Relaxed structures from a DFT study of interstitial H next to interstitial H in BN (P63/mmc); at the measured lattice

They can include metastable forms, forms that only their symmetry keeps from distorting, and reference structures, such as a clean host or a free molecule. Many lattices were held, and may come from another functional. Learned potentials proposed many of the starting structures, and made any amorphous part.

A supercell with the defect (84 B, 2 H and 84 N atoms), relaxed in r2SCAN:
170
Lattice="-8.764 6.5056 -6.661 -8.764 6.5056 6.661 8.764 6.5056 -6.661" pbc="T T T"
N 0.003 11.579 -11.587
B -1.25 12.302 -11.591
N -1.25 13.748 -11.604
B -3.76 9.383 -8.377
B -1.254 9.383 -8.392
B 1.251 9.383 -8.376
N -5.012 10.106 -8.365
N -2.507 10.106 -8.397
N -0.001 10.106 -8.397
N 2.504 10.106 -8.364
B -5.012 11.552 -8.364
B -2.507 11.552 -8.393
B -0.001 11.552 -8.393
N -3.76 12.275 -8.381
N -1.254 12.275 -8.397
B -3.76 13.721 -8.361
B -1.254 13.721 -8.378
N -2.507 14.444 -8.365
B -6.265 9.383 -8.337
B 3.756 9.382 -8.336
N -6.264 12.276 -8.339
B -6.264 13.722 -8.307
N -5.012 14.444 -8.327
B -5.012 15.889 -8.303
N -6.264 16.612 -8.239
N -1.25 9.406 -5.299
B -2.505 10.134 -5.274
B 0.005 10.134 -5.274
N -2.507 11.582 -5.309
N 0.008 11.582 -5.308
B -1.249 12.304 -5.28
B -1.25 7.965 -5.159
B -3.753 12.302 -5.161
N -2.501 7.243 -5.084
N 0.001 7.243 -5.083
B -3.753 7.966 -5.081
B 1.253 7.966 -5.079
N -3.752 9.412 -5.144
N 1.252 9.412 -5.143
B -5.004 10.134 -5.082
B 2.505 10.134 -5.08
N -5.004 11.579 -5.084
N -3.753 13.746 -5.082
N -1.25 13.745 -5.148
B -2.501 14.469 -5.084
N -6.256 5.074 -4.958
N -3.752 5.073 -4.997
N -1.25 5.073 -5.019
N 1.252 5.074 -4.996
N 3.756 5.074 -4.957
B -5.004 5.797 -4.987
B -2.501 5.797 -5.029
B 0.001 5.798 -5.028
B 2.504 5.797 -4.985
N -7.509 7.243 -4.962
N -5.004 7.243 -5.012
N 2.504 7.243 -5.011
N 5.009 7.243 -4.962
B -8.761 7.965 -4.958
B -6.257 7.966 -4.996
B 3.756 7.966 -4.995
B 6.262 7.965 -4.958
N -8.761 9.411 -4.972
N -6.255 9.411 -5.015
N 3.756 9.411 -5.014
B -10.014 10.134 -4.971
B -7.508 10.134 -4.992
N -10.014 11.579 -4.972
N -7.508 11.579 -4.991
B -8.761 12.302 -4.972
B -6.255 12.301 -5.019
N -8.761 13.747 -4.957
N -6.256 13.747 -4.995
B -7.508 14.47 -4.961
B -5.004 14.469 -5.015
N -5.004 15.915 -4.984
B -6.256 16.639 -4.957
N 6.261 5.074 -4.925
B -7.509 5.797 -4.947
B 5.009 5.797 -4.946
B -10.014 14.47 -4.943
N -10.014 15.916 -4.924
N -7.508 15.915 -4.941
B -8.761 16.639 -4.929
H -1.238 10.475 -3.339
H -1.268 11.206 -3.321
N -3.756 3.6 -1.665
N 1.248 3.601 -1.666
B -6.26 5.047 -1.703
B -3.756 5.047 -1.663
B 1.248 5.047 -1.663
N -7.512 5.77 -1.72
N -5.008 5.77 -1.677
B -7.512 7.215 -1.7
N -8.765 7.938 -1.704
N -6.26 7.938 -1.665
B -11.27 9.383 -1.689
B -8.765 9.384 -1.689
N -12.524 10.106 -1.671
N -10.018 10.106 -1.689
N -7.512 10.107 -1.67
B -12.524 11.551 -1.67
B -10.018 11.552 -1.69
B -7.512 11.552 -1.669
N -11.271 12.274 -1.69
N -8.765 12.274 -1.689
B -13.776 13.719 -1.667
B -11.271 13.72 -1.704
B -8.765 13.72 -1.704
B -6.26 13.719 -1.666
N -15.029 14.442 -1.651
N -12.524 14.442 -1.701
N -10.018 14.442 -1.719
N -7.512 14.443 -1.7
N -5.008 14.442 -1.65
B -2.505 2.877 -1.633
B -0.003 2.877 -1.634
N -1.254 3.601 -1.643
B -1.254 5.047 -1.641
N -2.505 5.771 -1.636
N -0.003 5.772 -1.637
B -5.008 7.216 -1.645
B -2.505 7.216 -1.575
B -0.003 7.216 -1.575
N -3.757 7.939 -1.577
N 1.249 7.939 -1.578
B -6.26 9.384 -1.641
N -5.008 10.106 -1.577
B -15.028 11.551 -1.581
B -5.008 11.551 -1.579
N -13.776 12.274 -1.647
N -6.259 12.274 -1.646
B -3.757 13.719 -1.582
N -2.505 14.442 -1.578
N -1.254 7.94 -1.512
B -3.757 9.383 -1.499
B 1.249 9.384 -1.5
N -3.756 12.274 -1.518
B -1.254 13.72 -1.504
B -1.254 9.381 -1.38
N -2.511 10.103 -1.35
N 0.003 10.103 -1.352
B -2.509 11.551 -1.387
B 0.001 11.552 -1.389
N -1.254 12.28 -1.363
B -7.511 5.796 1.501
N -6.26 5.073 1.579
B -5.008 5.796 1.643
N -7.511 7.24 1.58
B -8.763 7.963 1.577
B -6.261 7.964 1.647
N -11.265 9.408 1.637
N -8.763 9.408 1.638
B -10.014 10.133 1.641
N -2.503 2.905 1.689
B -3.755 3.628 1.67
N -3.755 5.073 1.671
B -2.503 5.796 1.69
N -5.008 7.241 1.667
N -2.503 7.241 1.705
B -3.756 7.965 1.701
N -6.26 9.409 1.679
N -3.756 9.41 1.721
B -12.516 10.132 1.663
B -7.512 10.133 1.664
B -5.008 10.133 1.705
B -2.503 10.133 1.733
N -7.516 5.768 5.141
B -7.516 7.213 5.077
N -8.767 7.937 5.082
